Relaxed structures: amorphous Al59Si22La19 oxynitride with 50% N

A learned potential made each cell by melting and quenching, and DFT then relaxed it at 0 K.

A cell of the glass, with its volume free (Al25La8N27O27Si9), relaxed in r2SCAN+rVV10:
96
Lattice="10.8378 0 0 0 10.8378 0 0 0 10.8378" pbc="T T T"
Al 9.777 8.271 0.244
O 9.78 1.956 0.31
Al 0.056 3.414 0.424
O 3.353 6.397 0.38
N 0.581 7.483 0.397
N 1.693 2.316 0.474
Si 5.636 9.275 0.541
Al 0.323 0.933 0.646
O 4.51 2.863 0.692
N 6.032 7.596 0.656
N 3.936 9.171 1.029
N 6.708 10.353 1.245
Al 4.261 7.353 1.498
La 7.848 2.643 1.634
O 9.51 9.363 1.561
Al 3.058 2.855 1.663
N 7.609 5.268 1.926
O 10.16 3.854 1.965
Si 8.004 9.842 2.136
Al 6.839 6.908 2.192
O 0.621 0.517 2.284
Al 0.729 7.32 2.291
La 2.889 10.517 2.669
Al 9.231 5.114 2.848
N 2.299 3.961 2.96
O 5.217 6.93 3.022
O 7.697 8.342 2.989
N 8.696 0.214 3.12
N 3.879 1.83 3.131
N 10.139 6.644 3.175
N 2.45 6.969 3.193
O 0.918 8.939 3.214
Al 10.468 10.26 3.291
Si 2.762 5.393 3.599
O 6.718 2.102 3.777
La 0.09 2.588 3.999
Si 5.206 1.579 4.121
Al 9 7.662 4.099
Al 7.515 0.603 4.382
O 9.169 4.111 4.372
Al 3.28 3.128 4.516
O 5.765 10.836 4.507
Al 1.987 8.276 4.574
Al 4.746 6.702 4.678
N 0.202 0.287 4.897
N 3.886 5.09 4.852
O 9.623 9.029 4.946
N 3.228 9.646 4.859
O 8.067 6.868 5.352
O 4.706 2.327 5.484
N 1.917 2.508 5.499
Al 4.9 9.609 5.57
Si 9.875 10.369 5.824
N 5.51 7.85 5.881
N 8.3 0.324 6.007
O 1.63 7.7 6.141
La 1.98 0.388 6.446
Si 7 7.23 6.547
La 9.128 4.922 6.611
O 10.259 2.62 6.731
O 0.838 4.927 6.656
Al 1.099 3.251 6.947
La 5.393 4.089 7.035
Al 8.775 1.81 7.069
Al 1.051 6.546 7.267
N 5.375 10.284 7.314
O 10.439 10.317 7.364
N 7.535 3.055 7.488
N 6.927 5.861 7.508
Al 7.37 10.383 7.465
N 7.441 8.515 7.716
N 10.298 6.828 8.108
O 1.821 2.328 8.218
Al 5.536 8.536 8.207
N 8.277 0.794 8.66
Al 8.942 7.849 8.665
Si 4.868 0.228 8.773
O 4.323 7.481 8.828
Si 7.224 2.188 8.946
O 1.944 6.353 8.884
N 5.466 1.778 8.977
O 3.274 0.213 9.097
Al 9.976 10.753 9.06
N 4.669 4.509 9.299
Al 3.605 5.973 9.544
Al 1.986 1.422 9.659
O 9.398 9.247 9.654
O 5.511 9.773 9.706
Al 0.242 6.224 9.767
N 0.745 0.047 9.95
O 10.741 4.574 10.041
La 2.339 8.713 10.045
Si 5.21 3.127 10.12
La 6.97 5.678 10.212
N 6.978 3.18 10.336
O 8.793 7.013 10.295

A cell of the glass, with its volume free (Al26La9N29O29Si10), relaxed in r2SCAN+rVV10:
103
Lattice="10.8927 0 0 0 10.8927 0 0 0 10.8927" pbc="T T T"
Al 9.465 9.095 0.09
Al 1.256 5.811 0.206
Al 3.003 0.118 0.253
Si 0.037 0.536 0.263
N 1.246 10.225 0.268
O 8.776 3.363 0.412
O 6.337 4.783 0.529
O 3.19 2.089 0.947
N 2.696 4.879 0.968
Al 1.753 3.119 1.068
La 6.873 7.063 1.124
La 7.882 1.182 1.398
Al 4.859 1.535 1.432
N 10.751 5.724 1.389
N 4.41 7.575 1.588
O 10.249 0.758 1.742
O 9.962 8.709 1.66
Al 9.897 4.081 1.751
N 4.079 10.786 1.958
Al 3.582 6.029 2.122
Al 10.139 7.11 2.324
N 0.518 3.225 2.437
N 6.079 2.322 2.52
Al 4.794 9.156 2.538
O 8.476 6.687 2.689
O 6.536 9.272 2.767
O 8.523 3.87 3.018
O 1.779 0.842 3.419
La 10.708 10.135 3.441
O 8.483 0.4 3.629
Si 6.84 3.366 3.575
Al 3.375 0.134 3.682
Si 1.019 2.29 3.719
N 6.39 5.055 3.799
O 0.127 7.614 3.804
Al 8.189 5.484 3.899
N 3.613 6.065 3.941
Al 7.451 9.89 4.127
N 3.956 9.197 4.279
La 1.195 5.462 4.648
O 8.768 8.882 4.592
O 10.646 1.8 4.714
O 2.019 3.144 4.661
Si 5.093 5.499 4.833
Al 8.797 1.57 4.98
Si 3.693 7.577 4.968
O 4.275 0.863 5.122
N 7.283 2.599 5.054
N 9.411 5.839 5.198
Al 9.812 7.635 5.168
N 6.581 10.569 5.644
O 4.836 4.146 5.731
Al 4.825 10.04 5.741
Al 5.972 1.509 5.766
N 5.107 6.966 5.789
N 2.312 7.542 5.924
O 1.277 10.579 5.916
Al 0.159 0.956 6.4
N 9.259 0.735 6.561
Al 1.366 8.957 6.609
La 3.161 2.724 6.686
N 10.582 8.336 6.675
O 1.663 4.797 6.814
Al 8.887 5.215 6.801
O 7.154 5.198 6.942
Al 7.848 10.571 6.997
Al 5.964 3.975 7.366
O 4.416 9.574 7.351
N 5.436 2.165 7.475
O 9.853 4 7.538
N 0.78 2.061 7.742
La 6.34 7.189 7.888
La 2.857 6.421 7.986
O 9.204 6.559 7.996
Si 9.603 8.214 7.982
N 8.127 9.024 7.99
Al 0.667 4.098 8.114
O 4.644 4.879 8.187
O 1.923 9.054 8.369
N 7.275 0.583 8.565
Al 3.411 10.124 8.644
La 9.279 2.073 8.769
Si 6.224 1.803 9.039
N 7.053 3.417 9.128
O 2.311 3.506 9.061
Si 1.692 1.934 9.205
N 2.941 0.847 9.263
N 0.432 5.409 9.453
Al 7.898 10.114 9.486
Si 9.852 6.25 9.59
O 4.782 7.105 9.592
N 10.291 8.051 9.65
Al 1.156 8.809 9.986
La 4.465 3.874 10.302
N 8.372 5.867 10.293
O 3.82 9.57 10.294
N 9.509 10.841 10.286
Si 7.634 4.35 10.49
N 0.679 2.067 10.608
O 2.098 7.392 10.581
N 5.681 1.589 10.654
Al 3.839 7.91 10.798
O 7.674 9.016 10.835

A cell of the glass, with its volume free (Al27La8N29O29Si10), relaxed in r2SCAN+rVV10:
103
Lattice="10.8918 0 0 0 10.8918 0 0 0 10.8918" pbc="T T T"
N 6.786 8.846 0.127
O 9.526 8.074 0.323
Al 8.491 9.472 0.374
N 5.243 0.346 0.657
Al 2.101 5.444 0.663
N 1.116 3.852 0.764
La 7.501 6.565 0.787
O 9.473 5.32 0.899
Al 5.253 9.415 0.936
Al 2.126 8.608 1.039
N 3.052 1.713 1.158
O 1.519 6.989 1.33
O 5.815 2.881 1.529
Al 5.123 4.486 1.477
N 0.206 0.409 1.557
Si 2.332 3.137 1.775
N 3.321 4.603 1.916
O 8.513 10.381 1.895
Al 5.127 1.375 2.284
Al 2.023 0.684 2.444
Si 9.702 0.485 2.471
N 2.23 9.66 2.54
O 9.042 2.008 2.623
N 6.042 5.574 2.626
La 10.383 4.078 2.662
N 5.392 8.86 2.727
O 6.593 0.946 3.222
N 1.594 2.442 3.156
Al 5.459 7.145 3.432
Al 3.673 9.102 3.502
O 4.008 0.888 3.616
Al 3.144 5.477 3.601
La 0.274 8.403 3.631
O 8.745 7.856 3.74
Al 7.659 2.184 3.778
O 3.652 7.244 3.756
La 7.301 9.809 4.05
O 9.886 10.679 3.976
N 1.419 5.234 4.177
Si 6.009 4.914 4.31
O 9.201 5.392 4.447
Al 1.465 3.372 4.719
N 6.928 3.555 4.69
N 4.389 4.832 4.785
N 6.582 6.566 4.945
Si 8.331 6.738 4.888
O 10.654 3.111 5.119
O 3.642 9.691 5.145
Al 4.357 0.401 5.303
O 8.474 1.589 5.299
Al 9.709 0.319 5.734
N 1.065 8.002 5.73
Al 9.787 4.41 5.846
Al 1.351 6.158 5.766
O 5.954 10.685 5.841
O 2.445 3.161 6.12
Al 7.571 2.807 6.291
Al 3.66 4.458 6.423
N 8.819 7.106 6.465
N 0.415 10.744 6.481
La 3.828 7.882 6.644
N 8.359 10.24 6.61
O 0.063 5.373 6.734
O 4.091 1.281 6.814
O 8.511 4.097 6.973
Si 0.869 9.175 7.036
N 2.609 5.87 7.063
Si 6.922 0.108 7.153
Al 8.837 8.722 7.426
La 1.848 1.371 7.605
N 6.85 1.768 7.627
Al 10.22 6.682 7.621
N 4.939 4.169 7.735
La 6.902 5.895 7.716
Al 5.09 2.326 7.845
N 2.352 9.257 7.976
N 10.559 8.456 8.112
Al 1.643 5.246 8.551
N 5.2 7.49 8.593
O 6.363 10.374 8.586
O 1.401 3.498 8.737
O 7.894 8.028 8.697
Al 6.404 8.722 9.22
N 10.785 6.052 9.365
Al 4.35 4.278 9.504
Si 2.62 9.539 9.603
O 3.165 0.196 9.702
N 4.664 2.401 9.713
O 8.075 5.39 9.689
O 0.652 1.206 9.874
N 2.932 5.551 9.897
Al 10.731 7.959 9.929
O 9.741 3.395 10.002
Al 4.181 6.922 9.965
Al 0.54 2.944 10.16
Si 9.591 5.009 10.164
La 7.019 1.478 10.282
O 9.38 10.702 10.333
N 1.073 9.397 10.519
Si 3.982 1.199 10.735
O 5.333 5.344 10.739
N 3.647 8.59 10.786
Si 0.086 10.883 10.796

A cell of the glass, with its volume free (Al26La9N29O29Si10), relaxed in r2SCAN+rVV10:
103
Lattice="10.9511 0 0 0 10.9511 0 0 0 10.9511" pbc="T T T"
N 9.304 9.255 0.035
N 4.839 1.311 0.133
N 9.037 2.776 0.058
Al 3.601 6.295 0.146
Al 7.547 9.607 0.153
O 6.488 8.224 0.3
N 1.404 9.402 0.338
Al 6.785 6.463 0.413
Al 1.498 0.452 0.531
N 10.543 0.73 0.478
Al 10.219 5.936 0.574
O 1.468 2.389 0.888
O 0.129 4.413 0.866
O 2.733 4.949 0.908
La 4.739 3.493 1.004
Al 10.533 2.623 1.095
Al 4.381 10.77 1.057
Si 9.604 10.454 1.224
N 3.534 7.789 1.297
O 7.037 4.066 1.367
N 7.945 10.854 1.554
Al 5.32 8.153 1.736
O 2.802 0.123 1.833
O 10.586 6.675 2.195
N 6.423 6.698 2.357
N 5.478 9.978 2.397
La 1.298 8.337 2.513
O 10.459 9.959 2.563
Al 7.047 5.052 2.845
Si 6.883 0.026 2.866
O 10.439 2.689 2.86
La 1.709 3.935 3.009
O 3.752 3.051 3.091
O 8.731 5.023 3.297
O 6.261 1.466 3.453
Al 10.001 6.17 3.783
La 3.814 0.871 3.901
Al 9.597 3.663 4.05
La 10.341 0.607 4.247
O 6.383 4.144 4.194
La 7.318 8.19 4.237
O 7.741 10.488 4.205
O 1.545 1.676 4.483
N 10.843 4.81 4.744
O 9.391 7.469 4.708
O 8.685 2.404 4.794
Al 6.926 2.556 4.778
N 2.437 5.76 4.93
O 1.196 8.314 4.858
La 4.743 5.225 5.56
N 5.707 7.485 5.742
Si 2.095 7.279 5.773
Si 1.102 5.075 5.914
N 5.086 10.478 5.939
O 3.743 2.19 6.023
Al 1.995 2.034 6.146
O 9.812 10.627 6.182
Si 4.761 8.863 6.401
N 6.552 2.26 6.576
N 3.224 8.139 6.621
La 10.301 8.409 6.683
Al 4.969 1.222 6.813
La 7.698 10.867 6.795
N 1.4 3.63 6.855
O 7.975 8.579 6.944
N 1.079 6.484 6.982
O 1.585 0.62 7.067
Al 6.671 7.489 7.4
N 4.114 5.363 7.899
Al 7.635 2.959 7.99
N 9.15 4.022 8.102
N 5.25 8.513 8.125
Al 10.913 3.495 8.212
N 7.045 5.888 8.165
Al 3.759 7.229 8.186
Al 2.68 4.23 8.322
O 9.807 6.662 8.366
Si 1.052 0.392 8.566
N 4.84 0.852 8.59
O 10.844 1.693 8.725
Si 8.637 5.569 8.702
O 0.234 9.891 8.748
O 8.081 1.325 8.814
Al 0.701 6.365 8.892
Al 5.608 4.993 9.041
N 1.049 4.612 9.249
Al 5.132 9.99 9.161
N 6.631 3.368 9.627
Si 3.666 1.537 9.713
N 3.306 3.194 9.712
N 2.71 7.312 9.695
N 2.221 0.628 9.752
Al 6.315 1.376 9.787
Al 9.511 1.426 9.944
O 6.675 10.5 9.873
Al 10.91 8.904 10.281
O 0.118 7.091 10.453
N 8.438 5.576 10.62
O 4.085 9.678 10.566
N 5.261 5.698 10.694
Al 1.715 3.874 10.807
Si 2.822 8.607 10.844
Si 7.845 3.886 10.861

A cell of the glass, with its volume free (Al27La8N29O29Si10), relaxed in r2SCAN+rVV10:
103
Lattice="10.8839 0 0 0 10.8839 0 0 0 10.8839" pbc="T T T"
O 2.37 9.982 0.042
O 8.265 6.699 0.135
La 0.108 7.377 0.072
O 2.488 7.627 0.084
N 9.501 9.803 0.088
La 1.318 3.33 0.365
O 0.649 0.915 0.515
N 9.046 1.783 0.55
O 10.468 5.052 0.584
Al 7.692 3.03 0.708
La 3.959 6.021 0.733
Al 4.734 2.913 1.381
N 5.985 7.293 1.515
Al 2.714 8.795 1.488
N 6.36 2.302 1.681
Al 8.728 9.592 1.786
N 8.144 4.528 1.854
O 2.251 4.763 1.859
Al 7.635 6.39 1.892
Si 9.814 4.595 2.015
O 0.842 8.565 2.044
O 4.132 9.863 1.969
N 3.171 2.207 2.103
O 7.05 10.131 2.101
Al 9.571 1.669 2.37
Al 5.654 8.932 2.412
N 10.568 3.192 2.62
O 3.285 7.504 2.65
O 9.947 10.807 2.614
Al 6.593 0.847 2.694
N 8.792 7.884 2.654
Al 3.574 0.523 2.808
O 4.557 4.323 2.789
Si 2.951 3.713 2.925
O 10.612 5.774 3.093
Al 0.562 10.026 3.094
Al 10.543 7.583 3.228
O 8.145 1.513 3.585
O 2.057 10.784 3.558
N 5.131 0.719 3.791
O 7.058 5.998 3.785
La 6.724 3.712 4.026
Al 0.349 4.199 4.031
Al 7.633 7.618 4.17
N 5.975 8.47 4.235
La 4.459 6.534 4.286
N 2.12 3.923 4.354
N 0.034 8.911 4.459
O 8.284 10.022 5.235
Al 8.061 0.911 5.295
N 10.005 4.232 5.365
Si 5.065 0.975 5.459
Si 9.631 9.095 5.518
O 4.932 4.575 5.556
N 8.816 7.532 5.698
O 3.614 1.715 5.786
Al 2.353 2.924 5.837
N 6.529 1.759 5.867
Al 5.939 9.095 5.919
La 1.967 10.605 6.057
Al 9.816 5.829 6.152
N 0.992 1.876 6.464
Al 10.236 2.829 6.463
N 4.842 10.424 6.464
N 9.167 1.362 6.66
Si 4.262 4.648 7.041
N 0.369 6.634 7.034
N 10.447 9.617 6.973
O 2.596 4.185 7.079
N 6.35 7.751 7.146
O 8.308 5.616 7.25
Si 7.964 7.251 7.261
N 3.808 6.277 7.444
Si 9.715 0.15 7.738
Si 10.71 8.061 7.826
Al 1.891 5.768 7.862
N 5.068 3.601 8.088
La 6.95 1.803 8.17
O 10.441 3.411 8.2
Al 0.847 2.166 8.291
Si 5.012 7.261 8.264
Al 4.352 10.366 8.284
O 2.499 10.465 8.425
O 8.286 10.596 8.431
N 9.1 7.814 8.521
N 4.235 8.632 8.818
O 0.922 8.387 8.994
N 10.714 0.683 9.051
O 4.918 0.976 9.059
Al 4.008 2.537 9.271
N 2.251 2.123 9.408
La 9.246 5.078 9.377
O 1.286 5.498 9.504
N 5.735 6.294 9.522
Al 5.723 4.479 9.561
Al 2.605 8.823 9.552
Al 8.381 9.266 9.593
O 7.324 3.684 9.923
Al 1.719 0.417 9.958
O 6.795 9.014 10.098
Si 10.051 0.57 10.727
N 4.442 3.731 10.691
Al 6.639 7.425 10.667

A cell of the glass, with its volume free (Al25La8N27O27Si9), relaxed in r2SCAN+rVV10:
96
Lattice="10.5409 0 0 0 10.5409 0 0 0 10.5409" pbc="T T T"
O 4.741 6.304 0.254
Al 0.322 0.185 0.401
Si 4.614 2.615 0.621
N 5.987 3.602 0.555
Al 6.118 5.397 0.811
N 2.06 0.208 0.89
La 6.053 9.564 0.857
Al 3.27 6.823 1.075
N 9.014 2.662 1.334
N 8.366 7.772 1.302
Al 0.085 3.519 1.376
O 10.467 5.312 1.373
Al 9.901 8.671 1.55
Al 8.54 0.908 1.614
N 3.738 8.371 2.022
N 3.732 2.447 2.09
O 2.648 5.492 2.064
N 10.029 10.429 2.093
Al 2.157 1.552 2.212
Al 2.248 9.35 2.17
O 0.897 8.145 2.262
O 6.981 5.728 2.378
N 6.983 0.636 2.505
Si 7.568 7.232 2.638
N 1.073 2.946 2.849
La 7.015 3.074 2.868
Al 3.194 4.03 2.944
O 6.352 8.265 2.931
O 4.934 4.445 3.504
N 2.098 0.184 3.558
La 0.802 6.121 3.568
Al 4.701 8.337 3.586
Al 0.212 10.44 3.868
O 8.504 7.247 3.999
Si 10.486 2.833 4.176
Al 6.568 0.263 4.265
Si 3.53 0.691 4.334
O 9.822 1.335 4.34
N 9.33 4.161 4.296
N 4.789 10.127 4.367
N 2.668 4.681 4.711
N 4.658 6.885 4.731
Si 4.283 5.237 4.825
N 0.104 8.903 5.034
N 6.652 1.957 5.151
La 7.219 5.51 5.35
Al 8.881 8.482 5.265
O 7.704 9.808 5.331
N 3.564 1.946 5.462
N 0.514 3.094 5.834
Si 9.978 4.414 5.925
O 2.85 8.741 5.917
Al 5.252 2.735 6.027
Al 2.327 3.36 6.004
O 0.098 5.957 6.098
N 5.185 4.594 6.165
Al 4.227 7.615 6.311
Si 1.283 9.154 6.264
O 1.19 0.263 6.457
La 8.53 1.506 6.517
O 8.333 7.521 6.718
O 5.62 8.442 6.925
N 8.705 4.59 7.063
La 4.234 0.057 7.172
Al 9.453 6.272 7.443
Al 7.195 9.028 7.485
O 3.655 6.788 7.749
O 8.862 9.966 7.746
O 5.121 2.362 7.786
O 2.518 3.805 7.765
O 6.368 0.031 8.015
N 1.294 8.801 8.002
Al 1.011 0.262 8.195
O 7.679 2.243 8.583
La 4.705 4.819 8.574
N 2.367 1.29 8.817
Al 2.892 7.903 8.84
Al 6.16 1.502 8.972
Si 2.163 2.966 9.167
N 9.894 6.428 9.224
O 10.239 0.763 9.318
O 7.668 8.56 9.267
Al 0.497 7.873 9.365
O 3.783 9.32 9.36
Si 8.901 9.937 9.396
La 8.612 3.793 9.74
O 7.238 5.788 10.009
Al 3.297 0.331 10.089
O 3.518 3.381 10.083
N 0.859 3.658 10.082
Al 8.351 7.136 10.12
N 1.97 6.979 10.169
N 10.138 9.087 10.299
N 4.967 1.095 10.399
Al 0.783 5.523 10.354
O 8.012 0.222 10.514
